Relaxed structures from a DFT study of OH on S's site in free-standing monolayer 1T-PtS2

They can include metastable forms and reference structures, such as a clean host or a free molecule. Learned potentials proposed many of the starting structures, and made any amorphous part.

A slab (HOPt25S49, net moment 1 μB), relaxed in HSE06:
76
Lattice="17.6268 0 0 -8.8134 15.2653 0 0 0 18" pbc="T T F"
S 13.955 4.155 7.53
S 10.534 4.085 7.627
S 12.306 7.154 7.627
S 1.825 0.982 7.685
S 5.303 1.009 7.681
S 8.819 1.016 7.659
S 12.358 1.009 7.652
S 15.93 1.021 7.723
S 0.03 4.012 7.723
S 7.028 4.08 7.672
S -1.746 7.112 7.652
S 1.77 7.103 7.706
S 5.257 7.119 7.714
S 8.775 7.146 7.668
S -3.521 10.173 7.659
S 0.017 10.165 7.678
S 3.531 10.174 7.703
S 7.04 10.206 7.714
S 10.557 10.192 7.672
S -5.273 13.222 7.681
S -1.746 13.221 7.673
S 1.782 13.221 7.678
S 5.31 13.234 7.706
S 3.457 4.039 7.75
S 8.807 13.305 7.75
Pt 12.316 3.074 8.835
Pt 15.809 3.085 8.818
Pt 14.072 6.116 8.835
Pt 10.59 0.002 8.883
Pt 14.124 0.018 8.905
Pt 5.287 3.043 8.913
Pt 8.806 3.055 8.88
Pt -0.004 6.078 8.905
Pt 3.51 6.085 8.947
Pt 7.037 6.108 8.912
Pt 10.554 6.119 8.86
Pt -1.757 9.146 8.883
Pt 1.765 9.147 8.918
Pt 5.284 9.162 8.933
Pt 8.805 9.171 8.912
Pt 12.333 9.165 8.88
Pt -7.042 12.218 8.913
Pt -3.508 12.199 8.897
Pt 0.015 12.204 8.899
Pt 3.537 12.216 8.918
Pt 7.062 12.236 8.947
Pt -5.247 15.242 8.925
Pt -1.743 15.257 8.897
Pt 0.07 0.011 8.954
Pt 1.789 2.987 8.954
O 0.507 1.743 10.111
S 7.061 2.031 10.117
S 10.581 2.044 10.093
S 14.089 2.085 10.065
S -1.811 5.075 10.065
S 8.814 5.09 10.106
S 12.317 5.101 10.063
S -3.53 8.133 10.093
S -0.011 8.125 10.122
S 7.053 8.14 10.147
S 10.575 8.141 10.106
S -5.279 11.189 10.117
S -1.75 11.177 10.116
S 1.769 11.191 10.134
S -3.483 14.224 10.14
S 0.022 14.246 10.116
S 3.534 14.265 10.122
S 3.571 1.998 10.167
S 1.734 5.041 10.165
S 5.292 5.07 10.155
S 3.523 8.131 10.154
S 5.296 11.202 10.154
S 8.831 11.2 10.155
S -6.996 14.227 10.167
S 7.077 14.296 10.165
H -0.27 2.191 10.47

A slab (HOPt25S49, net moment 1 μB), relaxed in HSE06:
76
Lattice="17.6268 0 0 -8.8134 15.2653 0 0 0 18" pbc="T T F"
S 1.765 1.016 7.436
S 15.863 1.017 7.437
S 0 4.068 7.44
S 5.287 1.018 7.453
S 8.814 1.019 7.455
S 12.341 1.018 7.453
S 3.517 4.067 7.457
S 7.051 4.072 7.457
S 10.575 4.072 7.456
S 14.109 4.068 7.455
S -1.762 7.121 7.454
S 1.762 7.121 7.454
S 5.288 7.125 7.459
S 8.813 7.126 7.462
S 12.339 7.126 7.458
S -3.526 10.177 7.457
S 0 10.175 7.457
S 3.526 10.177 7.457
S 7.051 10.179 7.46
S 10.576 10.179 7.46
S -5.289 13.231 7.454
S -1.763 13.23 7.457
S 1.764 13.23 7.457
S 5.29 13.231 7.455
S 8.813 13.247 7.464
Pt 1.774 3.057 8.643
Pt 15.852 3.058 8.643
Pt 8.814 15.257 8.646
Pt 3.523 0.002 8.673
Pt 7.05 0.001 8.679
Pt 10.578 0.001 8.679
Pt 14.104 0.003 8.674
Pt 5.279 3.053 8.679
Pt 8.813 3.053 8.682
Pt 12.348 3.053 8.678
Pt -3.521 6.099 8.679
Pt 0 6.101 8.674
Pt 3.521 6.098 8.68
Pt 7.049 6.106 8.685
Pt 10.578 6.106 8.684
Pt -5.287 9.16 8.683
Pt -1.763 9.157 8.68
Pt 1.763 9.157 8.68
Pt 5.288 9.16 8.685
Pt 8.813 9.163 8.686
Pt -7.055 12.222 8.682
Pt -3.527 12.213 8.68
Pt 0 12.212 8.68
Pt 3.527 12.213 8.68
Pt 7.055 12.222 8.682
O 0.003 2.022 9.595
S 3.507 2.032 9.899
S 7.047 2.038 9.901
S 10.581 2.038 9.901
S 14.119 2.033 9.899
S -1.752 5.071 9.898
S 1.751 5.07 9.899
S 5.284 5.086 9.907
S 8.814 5.089 9.907
S 12.343 5.086 9.906
S -3.525 8.136 9.902
S 0 8.138 9.904
S 3.525 8.137 9.903
S 7.051 8.142 9.909
S 10.576 8.142 9.908
S -5.292 11.198 9.903
S -1.763 11.194 9.904
S 1.764 11.194 9.904
S 5.292 11.198 9.904
S 8.814 11.201 9.91
S -3.526 14.249 9.904
S 0 14.249 9.903
S 3.527 14.25 9.904
S -7.058 14.269 9.901
S 7.059 14.269 9.901
H 0.004 2.016 10.564

A slab (HOPt25S49, net moment 1 μB), relaxed in HSE06:
76
Lattice="17.6268 0 0 -8.8134 15.2653 0 0 0 18" pbc="T T F"
S 13.964 4.15 7.325
S 1.817 0.987 7.44
S 8.816 1.019 7.444
S 12.352 1.012 7.438
S 10.534 4.085 7.418
S -1.751 7.115 7.438
S 12.305 7.153 7.418
S -3.525 10.175 7.444
S 5.3 1.014 7.458
S 15.914 1.022 7.484
S 0.021 4.026 7.484
S 3.462 4.044 7.521
S 7.023 4.08 7.46
S 1.768 7.109 7.483
S 5.258 7.122 7.496
S 8.776 7.146 7.457
S 0.014 10.168 7.461
S 3.528 10.176 7.485
S 7.037 10.204 7.496
S 10.555 10.196 7.46
S -5.279 13.221 7.458
S -1.751 13.223 7.455
S 1.777 13.223 7.461
S 5.303 13.233 7.483
S 8.805 13.299 7.521
Pt 12.319 3.072 8.626
Pt 15.82 3.079 8.614
Pt 14.075 6.114 8.626
Pt 0.057 0.012 8.704
Pt 10.586 0.004 8.668
Pt 14.118 0.02 8.682
Pt 1.781 2.998 8.704
Pt 5.282 3.046 8.695
Pt 8.804 3.057 8.667
Pt -0.009 6.082 8.682
Pt 3.508 6.088 8.723
Pt 7.035 6.109 8.698
Pt 10.555 6.118 8.651
Pt -1.761 9.149 8.668
Pt 1.762 9.15 8.7
Pt 5.281 9.163 8.716
Pt 8.803 9.171 8.698
Pt 12.331 9.166 8.667
Pt -7.047 12.221 8.695
Pt -3.514 12.203 8.678
Pt 0.01 12.207 8.682
Pt 3.533 12.218 8.7
Pt 7.058 12.236 8.723
Pt -5.255 15.247 8.691
Pt -1.748 15.26 8.679
O 0.297 1.864 9.752
S 3.548 1.998 9.937
S 7.053 2.031 9.902
S 10.576 2.044 9.881
S 14.09 2.082 9.851
S 1.73 5.039 9.932
S -1.809 5.076 9.851
S 5.287 5.073 9.937
S 8.811 5.09 9.894
S 12.32 5.1 9.852
S -3.533 8.138 9.881
S -0.014 8.127 9.905
S 3.519 8.131 9.934
S 7.051 8.142 9.93
S 10.573 8.143 9.894
S -5.283 11.195 9.902
S -1.756 11.183 9.9
S 1.765 11.194 9.917
S 5.294 11.205 9.934
S 8.826 11.204 9.937
S -7.007 14.247 9.937
S -3.496 14.231 9.916
S 0.014 14.248 9.9
S 3.531 14.267 9.905
S 7.078 14.301 9.932
H 0.535 1.726 10.675

A slab (HOPt25S49, charge -1), relaxed in HSE06:
76
Lattice="17.6268 0 0 -8.8134 15.2653 0 0 0 18" pbc="T T F"
S 13.691 4.308 7.204
S 8.812 1.025 7.537
S 12.359 1.01 7.509
S 10.489 4.097 7.488
S -1.746 7.11 7.509
S 12.272 7.186 7.488
S -3.532 10.175 7.537
S 0.025 10.162 7.546
S -1.745 13.22 7.545
S 1.788 13.216 7.546
S 1.838 0.974 7.586
S 5.303 1.014 7.577
S 15.962 1.02 7.624
S 0.047 3.985 7.624
S 7.01 4.088 7.572
S 1.782 7.102 7.592
S 5.251 7.124 7.621
S 8.748 7.162 7.561
S 3.535 10.171 7.596
S 7.032 10.209 7.621
S 10.541 10.204 7.572
S -5.277 13.219 7.577
S 5.317 13.224 7.593
S 3.46 4.042 7.651
S 8.805 13.301 7.652
Pt 10.594 0.007 8.746
Pt 12.299 3.09 8.661
Pt 15.849 3.062 8.701
Pt 10.543 6.125 8.726
Pt 14.05 6.123 8.66
Pt -1.76 9.14 8.746
Pt 14.128 0.035 8.771
Pt 5.288 3.042 8.82
Pt 8.796 3.058 8.767
Pt -0.016 6.066 8.771
Pt 7.028 6.111 8.816
Pt 1.761 9.145 8.802
Pt 5.278 9.165 8.84
Pt 8.798 9.176 8.816
Pt 12.326 9.172 8.767
Pt -7.041 12.218 8.82
Pt -3.504 12.196 8.78
Pt 0.017 12.203 8.768
Pt 3.537 12.221 8.802
Pt -5.236 15.235 8.824
Pt -1.738 15.255 8.78
Pt 0.084 0.005 8.853
Pt 1.801 2.978 8.853
Pt 3.503 6.083 8.851
Pt 7.06 12.243 8.851
S 14.082 2.127 9.871
S -1.851 5.06 9.87
S 12.315 5.102 9.886
O 0.424 1.791 9.975
S 7.055 2.013 10.023
S 10.578 2.036 9.968
S 8.815 5.088 9.992
S -3.524 8.14 9.968
S -0.024 8.122 9.988
S 10.577 8.14 9.992
S -5.266 11.202 10.023
S -1.744 11.174 9.987
S 1.762 11.195 10.014
S -3.468 14.215 10.031
S 0.027 14.242 9.987
S 3.53 14.279 9.988
S 3.584 1.976 10.086
S 1.717 5.036 10.052
S 5.287 5.067 10.064
S 3.511 8.133 10.054
S 7.049 8.143 10.055
S 5.288 11.212 10.054
S 8.832 11.206 10.064
S -6.97 14.227 10.086
S 7.073 14.313 10.052
H 0.862 1.538 10.796

A slab (HOPt25S49, charge -1), relaxed in HSE06:
76
Lattice="17.6268 0 0 -8.8134 15.2653 0 0 0 18" pbc="T T F"
S 13.75 4.274 7.587
S 10.497 4.093 7.839
S 12.28 7.181 7.839
S 1.853 0.966 7.915
S 5.317 1.009 7.915
S 8.823 1.019 7.885
S 12.365 1.006 7.866
S 7.024 4.088 7.914
S -1.739 7.107 7.866
S 1.784 7.094 7.946
S 8.756 7.157 7.91
S -3.522 10.168 7.885
S 0.032 10.157 7.898
S 3.542 10.168 7.947
S 10.548 10.192 7.914
S -5.266 13.209 7.916
S -1.735 13.214 7.893
S 1.796 13.213 7.898
S 5.324 13.227 7.946
S 15.96 1.029 7.981
S 0.038 3.982 7.98
S 3.473 4.041 7.992
S 5.257 7.121 7.971
S 7.038 10.205 7.971
S 8.813 13.291 7.992
Pt 12.303 3.083 9.022
Pt 14.057 6.123 9.022
Pt 10.6 0.002 9.1
Pt 14.135 0.031 9.13
Pt 8.803 3.055 9.114
Pt 15.817 3.081 9.063
Pt -0.01 6.062 9.13
Pt 10.548 6.122 9.076
Pt -1.752 9.138 9.1
Pt -5.295 9.168 9.114
Pt -3.496 12.192 9.125
Pt 0.025 12.198 9.12
Pt -1.73 15.25 9.125
Pt 0.101 0.007 9.188
Pt 1.807 2.963 9.187
Pt 5.296 3.035 9.158
Pt 3.51 6.076 9.199
Pt 7.035 6.107 9.164
Pt 1.769 9.14 9.153
Pt 5.285 9.161 9.191
Pt 8.805 9.173 9.164
Pt -7.031 12.215 9.158
Pt 3.545 12.217 9.153
Pt 7.069 12.241 9.199
Pt -5.226 15.23 9.16
S 14.07 2.117 10.247
S -1.849 5.075 10.247
S 12.318 5.1 10.242
O 0.504 1.745 10.321
S 10.58 2.032 10.321
H -0.354 2.24 10.321
S 8.82 5.084 10.34
S -3.521 8.14 10.321
S -0.015 8.118 10.343
S 10.583 8.138 10.34
S -1.737 11.172 10.338
S 0.033 14.237 10.338
S 3.538 14.272 10.344
S 3.59 1.974 10.413
S 7.064 2.01 10.364
S 1.727 5.021 10.398
S 5.294 5.058 10.407
S 3.518 8.127 10.405
S 7.055 8.139 10.405
S -5.259 11.196 10.364
S 1.771 11.19 10.365
S 5.297 11.208 10.405
S 8.843 11.205 10.407
S -6.965 14.223 10.413
S -3.462 14.211 10.373
S 7.091 14.312 10.399

A slab (HOPt25S49, charge +1), relaxed in rev-vdW-DF2:
76
Lattice="17.756 0 0 -8.878 15.3771 0 0 0 18" pbc="T T F"
S 1.788 1.018 7.404
S 15.968 1.019 7.405
S 0 4.114 7.405
S 5.327 1.023 7.452
S 8.878 1.022 7.461
S 12.43 1.023 7.453
S 3.499 4.07 7.496
S 7.09 4.094 7.462
S 10.666 4.094 7.462
S 14.257 4.07 7.497
S -1.773 7.177 7.453
S 1.773 7.177 7.453
S 5.315 7.169 7.462
S 8.878 7.176 7.459
S 12.441 7.169 7.462
S -3.548 10.253 7.461
S 0 10.252 7.469
S 3.548 10.253 7.461
S 7.103 10.265 7.463
S 10.653 10.265 7.462
S -5.325 13.328 7.453
S -1.775 13.326 7.469
S 1.775 13.326 7.469
S 5.325 13.328 7.453
S 8.878 13.387 7.497
Pt 0 0.015 8.656
Pt 3.549 0.001 8.687
Pt 7.101 0.001 8.706
Pt 10.655 0.001 8.707
Pt 14.207 0.001 8.688
Pt -1.762 3.068 8.657
Pt 1.762 3.068 8.656
Pt 5.314 3.075 8.702
Pt 8.878 3.075 8.702
Pt 12.442 3.075 8.703
Pt -3.544 6.14 8.703
Pt 0 6.148 8.688
Pt 3.544 6.14 8.703
Pt 7.099 6.149 8.703
Pt 10.657 6.149 8.703
Pt -5.326 9.227 8.702
Pt -1.776 9.224 8.707
Pt 1.776 9.224 8.707
Pt 5.326 9.227 8.702
Pt 8.878 9.23 8.703
Pt -7.108 12.313 8.703
Pt -3.553 12.302 8.706
Pt 0 12.302 8.714
Pt 3.553 12.302 8.707
Pt 7.108 12.313 8.703
O 0.001 2.05 9.615
S 3.511 2.045 9.936
S 14.244 2.045 9.937
S 7.093 2.06 9.94
S 10.663 2.06 9.94
S -1.752 5.095 9.937
S 1.752 5.094 9.937
S 8.878 5.129 9.944
S -3.555 8.188 9.94
S 0 8.19 9.949
S 3.555 8.188 9.94
S 7.105 8.2 9.944
S 10.651 8.2 9.944
S -5.34 11.28 9.94
S 5.34 11.28 9.94
S -7.118 14.389 9.936
S -3.561 14.357 9.948
S 3.561 14.357 9.949
S 7.118 14.389 9.937
S 5.324 5.124 9.954
S 12.432 5.124 9.955
S -1.781 11.274 9.954
S 1.781 11.274 9.954
S 8.878 11.28 9.955
S 0 14.358 9.954
H 0.003 2.049 10.596

A slab (HOPt25S49, net moment 1 μB), relaxed in rev-vdW-DF2:
76
Lattice="17.756 0 0 -8.878 15.3771 0 0 0 18" pbc="T T F"
S 1.788 1.018 7.413
S 5.336 1.019 7.433
S 8.89 1.02 7.438
S 12.442 1.019 7.434
S 15.991 1.019 7.414
S 0.011 4.094 7.414
S 3.551 4.087 7.441
S 7.115 4.094 7.438
S 10.663 4.094 7.438
S 14.223 4.09 7.438
S -1.764 7.168 7.434
S 1.786 7.167 7.434
S 5.339 7.171 7.438
S 8.889 7.17 7.442
S 12.439 7.171 7.438
S -3.541 10.244 7.438
S 0.012 10.244 7.439
S 3.564 10.244 7.437
S 7.113 10.244 7.438
S 10.666 10.244 7.437
S -5.316 13.322 7.433
S -1.765 13.321 7.438
S 1.788 13.321 7.439
S 5.339 13.322 7.434
S 8.889 13.334 7.441
Pt -1.775 3.075 8.638
Pt 1.796 3.074 8.639
Pt -8.866 15.36 8.639
Pt 5.328 3.069 8.679
Pt 8.889 3.068 8.685
Pt 12.45 3.069 8.68
Pt -3.535 6.136 8.68
Pt 0.011 6.14 8.673
Pt 3.557 6.135 8.68
Pt 7.111 6.143 8.685
Pt 10.667 6.143 8.685
Pt -5.315 9.22 8.685
Pt -1.764 9.218 8.681
Pt 1.788 9.217 8.681
Pt 5.338 9.22 8.684
Pt 8.889 9.223 8.685
Pt -7.096 12.304 8.679
Pt -3.542 12.296 8.681
Pt 0.012 12.295 8.683
Pt 3.565 12.296 8.681
Pt 7.119 12.305 8.68
Pt -5.319 15.373 8.672
Pt -1.766 15.372 8.681
Pt 1.789 15.372 8.681
Pt 5.342 15.373 8.673
O 0.014 2.042 9.603
S 3.538 2.041 9.919
S 7.108 2.046 9.923
S 10.67 2.046 9.924
S 14.24 2.042 9.919
S -1.751 5.099 9.918
S 1.772 5.099 9.919
S 5.334 5.116 9.928
S 8.889 5.119 9.929
S 12.445 5.117 9.928
S -3.54 8.189 9.924
S 0.012 8.19 9.925
S 3.563 8.188 9.923
S 7.114 8.194 9.928
S 10.665 8.195 9.929
S -5.321 11.274 9.923
S -1.766 11.269 9.926
S 1.789 11.269 9.926
S 5.344 11.273 9.923
S 8.89 11.276 9.928
S -3.543 14.348 9.924
S 0.011 14.347 9.926
S 3.566 14.347 9.925
S -7.101 14.368 9.919
S 7.124 14.369 9.919
H 0.015 2.042 10.587

A slab (HOPt25S49, charge -1), relaxed in rev-vdW-DF2:
76
Lattice="17.756 0 0 -8.878 15.3771 0 0 0 18" pbc="T T F"
S 13.911 4.27 7.588
S 8.887 1.026 7.847
S 12.456 1.015 7.833
S 10.58 4.122 7.8
S -1.753 7.158 7.833
S 12.374 7.229 7.8
S -3.548 10.243 7.847
S 1.859 0.977 7.877
S 5.353 1.017 7.875
S 16.07 1.052 7.945
S 0.021 4.01 7.945
S 3.498 4.074 7.943
S 7.078 4.117 7.866
S 1.789 7.146 7.903
S 5.296 7.175 7.919
S 8.826 7.206 7.865
S 0.026 10.233 7.86
S 3.563 10.245 7.9
S 7.088 10.279 7.919
S 10.627 10.264 7.866
S -5.307 13.308 7.875
S -1.751 13.312 7.854
S 1.804 13.314 7.86
S 5.36 13.331 7.903
S 8.875 13.387 7.943
Pt 12.402 3.1 9.018
Pt 14.17 6.162 9.018
Pt 10.676 0.003 9.084
Pt 14.237 0.029 9.115
Pt 5.331 3.06 9.133
Pt 8.865 3.078 9.092
Pt 15.918 3.112 9.052
Pt -0.009 6.108 9.115
Pt 7.085 6.153 9.135
Pt 10.628 6.166 9.059
Pt -1.767 9.205 9.084
Pt 1.78 9.208 9.13
Pt 8.868 9.24 9.135
Pt 12.421 9.236 9.092
Pt -7.087 12.306 9.133
Pt -3.525 12.283 9.106
Pt 0.022 12.289 9.101
Pt 3.569 12.307 9.13
Pt -5.27 15.344 9.138
Pt -1.746 15.364 9.106
Pt 0.093 0.005 9.16
Pt 1.818 2.992 9.159
Pt 3.535 6.123 9.171
Pt 5.322 9.229 9.161
Pt 7.119 12.33 9.171
O 0.498 1.764 10.325
S 10.661 2.054 10.321
S 14.176 2.125 10.27
H -0.381 2.271 10.298
S -1.855 5.113 10.27
S 8.88 5.123 10.337
S 12.408 5.138 10.255
S -3.551 8.193 10.321
S -0.013 8.179 10.346
S 10.657 8.2 10.337
S -1.753 11.254 10.34
S 0.031 14.344 10.34
S 3.564 14.375 10.346
S 3.608 1.991 10.411
S 7.116 2.028 10.362
S 1.742 5.06 10.396
S 5.33 5.099 10.398
S 3.544 8.189 10.398
S 7.104 8.2 10.394
S -5.301 11.276 10.362
S 1.784 11.272 10.362
S 5.334 11.289 10.398
S 8.902 11.287 10.398
S -7.023 14.333 10.412
S -3.492 14.318 10.373
S 7.142 14.414 10.397
